Relaxed point defects in Cu2CdGeS4 (Pmn21)

Each is one defect in a periodic cell, named by the atoms that it adds and removes. Nearby atoms may have rearranged, and its site needn't be the most stable one. Unless it was free, the lattice is the bulk crystal's, which may come from another functional.

One S vacancy (Cd8Cu16Ge8S31), relaxed in HSE06:
63
Lattice="7.7396 6.5887 -6.3227 0 -13.1775 0 -15.4792 -13.1775 0" pbc="T T T"
Cu -5.857 -5.41 -6.266
Cu 5.857 -5.41 -6.266
Cu -2.389 -12.382 -6.212
Cu 2.389 0.795 -6.212
S 0 -8.633 -4.399
S -7.74 -15.091 -4.165
S -7.74 -8.565 -4.151
S 0 -1.958 -4.128
S -9.833 -12.121 -4.05
S -5.646 -12.121 -4.05
S -2.093 -12.134 -4.008
S -2.113 -5.561 -4.042
S 2.113 -5.561 -4.042
S 2.093 1.044 -4.008
S -9.713 -18.615 -3.921
S -5.767 -5.437 -3.921
S -3.848 -15.496 -3.848
S -3.869 -8.889 -3.814
S 3.869 -8.889 -3.814
S 3.848 -2.319 -3.848
Cu -9.685 -20.858 -3.26
Cu -1.859 -7.787 -3.285
Cu 1.859 -7.787 -3.285
Cu -5.794 -7.681 -3.26
Cu -9.712 -14.312 -3.207
Cu -5.767 -14.312 -3.207
Ge -3.882 -11.042 -3.213
Cd -7.74 -10.92 -3.205
Cd 0 -10.824 -3.229
Ge -3.883 -4.464 -3.223
Ge 3.883 -4.464 -3.223
Cd 0 -4.341 -3.229
Ge 3.882 2.135 -3.213
Cu -1.945 -14.319 -3.148
Cu 1.945 -1.141 -3.148
Cd -7.74 -17.279 -2.75
S -11.632 -17.715 -0.979
S -11.625 -11.233 -0.98
S -3.854 -11.233 -0.98
S -3.848 -4.537 -0.979
S -9.511 -20.857 -0.919
S -13.712 -20.806 -0.933
S -9.499 -14.184 -0.921
S -5.98 -14.184 -0.921
S -5.968 -7.679 -0.919
S -1.767 -7.629 -0.933
S -13.704 -14.187 -0.837
S -1.775 -14.187 -0.837
S -7.74 -10.862 -0.651
S 0 -10.834 -0.688
S 0 -4.265 -0.677
Ge -7.74 -15.559 -0.409
Cd -11.648 -22.055 -0.076
Cd -3.831 -8.877 -0.076
Ge 0 -8.691 -0.062
Ge 0 -2.118 -0.056
Cu -13.549 -18.631 -0.047
Cd -11.556 -15.343 -0.047
Cd -3.923 -15.343 -0.047
Cu -9.658 -12.044 -0.034
Cu -5.821 -12.044 -0.034
Ge -7.74 -8.723 -0.029
Cu -1.93 -5.453 -0.047
